Relaxed surfaces of Mn5Co6Ga (Immm)

Miller indices refer to the conventional cell with roughly a = 4.0 Å, b = 5.7 Å, c = 12.0 Å. A slab's termination, or an adsorbate's site, needn't be the most stable one. Unless it was free, the lattice is the bulk crystal's, which may come from another functional.

A (001) slab (12 Co, 2 Ga and 10 Mn atoms, net moment 46.8 μB), relaxed in r2SCAN with the first 8 atoms held:
24
Lattice="4.0071 0 0 0 5.6882 0 0 0 24.3333" pbc="T T F"
Mn 2.004 0 11.143
Co 0 1.406 11.131
Co 0 4.282 11.131
Mn 2.004 2.844 11.178
Mn 0 0 13.156
Co 2.004 1.382 13.156
Ga 0 2.844 13.156
Co 2.004 4.306 13.156
Co 0 1.398 7.099
Co 0 4.29 7.099
Ga 2.004 0 7.161
Mn 2.004 2.844 7.163
Mn 0 0 9.114
Mn 0 2.844 9.114
Co 2.004 1.428 9.164
Co 2.004 4.26 9.164
Mn 2.004 0 15.193
Co 0 1.409 15.172
Mn 2.004 2.844 15.164
Co 0 4.28 15.172
Mn 0 0 17.134
Mn 0 2.844 17.124
Co 2.004 1.425 17.24
Co 2.004 4.263 17.24

A (100) slab (36 Co, 6 Ga and 30 Mn atoms, net moment 142 μB), relaxed in r2SCAN:
72
Lattice="5.6882 0 0 0 12.0313 0 0 0 24.2977" pbc="T T F"
Co 1.432 6.016 7.035
Co 4.256 6.016 7.035
Co 1.442 1.99 7.082
Co 4.246 1.99 7.082
Co 1.442 10.041 7.082
Co 4.246 10.041 7.082
Mn 0 0 7.166
Ga 2.844 0 7.17
Mn 0 4.004 7.188
Mn 2.844 4.006 7.175
Mn 0 8.028 7.188
Mn 2.844 8.025 7.175
Co 1.397 0 9.141
Co 4.291 0 9.141
Mn 0 2.005 9.116
Mn 2.844 1.989 9.133
Ga 0 6.016 9.137
Mn 2.844 6.016 9.103
Mn 0 10.026 9.116
Mn 2.844 10.043 9.133
Co 1.433 3.993 9.156
Co 4.255 3.993 9.156
Co 1.433 8.038 9.156
Co 4.255 8.038 9.156
Mn 0 0 11.149
Co 1.407 2.025 11.148
Co 4.281 2.025 11.148
Co 1.456 6.016 11.139
Co 4.232 6.016 11.139
Co 1.407 10.006 11.148
Co 4.281 10.006 11.148
Ga 2.844 0 11.156
Mn 0 4.037 11.158
Mn 2.844 4.009 11.157
Mn 0 7.994 11.158
Mn 2.844 8.022 11.157
Mn 0 2.006 13.14
Mn 2.844 1.979 13.14
Co 1.437 3.991 13.149
Co 4.251 3.991 13.149
Ga 0 6.016 13.142
Mn 2.844 6.016 13.149
Co 1.437 8.041 13.149
Co 4.251 8.041 13.149
Mn 0 10.025 13.14
Mn 2.844 10.053 13.14
Co 1.388 0 13.158
Co 4.301 0 13.158
Co 1.411 2.022 15.142
Co 4.278 2.022 15.142
Co 1.411 10.009 15.142
Co 4.278 10.009 15.142
Mn 0 0 15.194
Ga 2.844 0 15.161
Mn 0 4.027 15.164
Mn 2.844 4.011 15.181
Co 1.447 6.016 15.157
Co 4.241 6.016 15.157
Mn 0 8.004 15.164
Mn 2.844 8.02 15.181
Mn 0 2.01 17.122
Mn 2.844 2.012 17.109
Ga 0 6.016 17.128
Mn 2.844 6.016 17.131
Mn 0 10.022 17.122
Mn 2.844 10.019 17.109
Co 1.402 4.025 17.215
Co 4.286 4.025 17.215
Co 1.402 8.006 17.215
Co 4.286 8.006 17.215
Co 1.412 0 17.263
Co 4.276 0 17.263

A (123) slab (36 Co, 6 Ga and 30 Mn atoms, net moment 142.6 μB), relaxed in r2SCAN:
72
Lattice="6.9492 0 0 0.0174 9.8276 0 0 0 24.3749" pbc="T T F"
Co 5.808 0.778 7.066
Co 3.471 2.446 7.062
Co 1.146 4.095 7.088
Co 5.789 5.742 7.104
Co 3.5 7.373 7.102
Co 1.15 9.007 7.1
Mn 1.163 1.634 7.206
Mn 5.784 3.25 7.207
Mn 3.469 4.91 7.194
Mn 1.145 6.569 7.202
Ga 5.797 8.178 7.204
Mn 3.508 9.812 7.225
Co 4.646 4.091 9.149
Mn 6.953 4.904 9.146
Mn 2.319 8.18 9.147
Co 2.297 0.801 9.184
Ga 4.635 1.619 9.168
Co 0.016 2.455 9.181
Mn 2.332 3.266 9.152
Co 2.305 5.732 9.159
Mn 4.635 6.532 9.155
Co 6.957 7.359 9.205
Co 4.634 8.976 9.207
Mn 6.945 9.823 9.153
Co 5.793 0.793 11.205
Mn 1.148 1.62 11.188
Co 3.456 2.416 11.2
Mn 5.764 3.262 11.175
Co 1.131 4.069 11.18
Ga 3.474 4.895 11.184
Co 5.816 5.726 11.18
Mn 1.187 6.533 11.206
Co 3.494 7.374 11.155
Mn 5.802 8.172 11.199
Co 1.156 8.998 11.166
Mn 3.482 9.805 11.197
Co 2.321 0.817 13.174
Mn 4.628 1.613 13.186
Co 6.933 2.439 13.17
Mn 2.312 3.255 13.178
Co 4.638 4.062 13.209
Mn 6.941 4.889 13.176
Co 2.3 5.686 13.22
Mn 4.607 6.527 13.169
Co 6.927 7.335 13.195
Ga 2.319 8.166 13.191
Co 4.662 8.991 13.195
Mn 0.03 9.799 13.2
Co 5.761 0.778 15.194
Ga 1.141 1.614 15.207
Co 3.479 2.432 15.191
Mn 5.799 3.238 15.222
Co 1.16 4.085 15.168
Mn 3.475 4.88 15.227
Co 5.786 5.701 15.17
Mn 1.159 6.529 15.22
Co 3.489 7.328 15.216
Mn 5.79 8.156 15.229
Co 1.148 8.969 15.226
Mn 3.462 9.795 15.223
Mn 2.285 3.249 17.15
Mn 4.614 1.599 17.169
Ga 6.946 4.883 17.171
Mn 4.649 6.492 17.173
Mn 2.325 8.15 17.181
Mn 6.959 9.81 17.168
Co 2.306 0.787 17.313
Co 6.917 2.455 17.308
Co 4.644 4.054 17.275
Co 2.294 5.687 17.272
Co 6.954 7.319 17.271
Co 4.648 8.966 17.287

A (101) slab (36 Co, 6 Ga and 30 Mn atoms, net moment 145.7 μB), relaxed in r2SCAN:
72
Lattice="5.6882 0 0 0 12.681 0 0 0 25.6853" pbc="T T F"
Mn 0 12.546 7.125
Ga 2.844 12.581 7.221
Co 1.407 1.838 7.672
Co 4.281 1.838 7.672
Co 1.415 7.867 7.805
Co 4.274 7.867 7.805
Mn 0 10.008 8.348
Mn 2.844 10.051 8.324
Mn 0 3.808 8.392
Mn 2.844 3.788 8.361
Co 1.452 5.789 8.952
Co 4.236 5.789 8.952
Co 1.395 11.981 8.997
Co 4.293 11.981 8.997
Mn 0 1.246 9.617
Mn 2.844 1.238 9.636
Mn 0 7.598 9.748
Mn 2.844 7.626 9.729
Co 1.434 3.135 10.27
Co 4.254 3.135 10.27
Co 1.416 9.495 10.29
Co 4.272 9.495 10.29
Ga 0 5.053 10.947
Mn 2.844 5.059 10.922
Mn 0 11.409 10.929
Ga 2.844 11.418 10.942
Co 1.407 0.643 11.578
Co 4.281 0.643 11.578
Co 1.438 6.977 11.609
Co 4.25 6.977 11.609
Mn 0 2.55 12.205
Mn 2.844 2.527 12.203
Mn 0 8.891 12.204
Mn 2.844 8.91 12.216
Co 1.453 4.43 12.834
Co 4.235 4.43 12.834
Co 1.391 10.793 12.851
Co 4.297 10.793 12.851
Mn 0 0.015 13.483
Mn 0 6.313 13.469
Mn 2.844 6.332 13.481
Mn 2.844 12.673 13.48
Co 1.437 1.899 14.107
Co 4.251 1.899 14.107
Co 1.406 8.246 14.077
Co 4.283 8.246 14.077
Ga 0 3.805 14.743
Ga 2.844 10.17 14.739
Mn 2.844 3.814 14.756
Mn 0 10.164 14.763
Co 1.428 5.728 15.395
Co 4.26 5.728 15.395
Co 1.41 12.088 15.415
Co 4.278 12.088 15.415
Mn 2.844 7.625 15.937
Mn 0 1.304 16.049
Mn 0 7.597 15.956
Mn 2.844 1.296 16.068
Co 1.449 3.242 16.688
Co 4.239 3.242 16.688
Co 1.392 9.434 16.733
Co 4.296 9.434 16.733
Mn 2.844 5.215 17.337
Mn 0 11.435 17.324
Mn 2.844 11.415 17.294
Mn 0 5.172 17.362
Co 1.429 7.356 17.881
Co 4.259 7.356 17.881
Co 1.437 0.704 18.013
Co 4.251 0.704 18.013
Ga 0 2.642 18.464
Mn 2.844 2.677 18.561
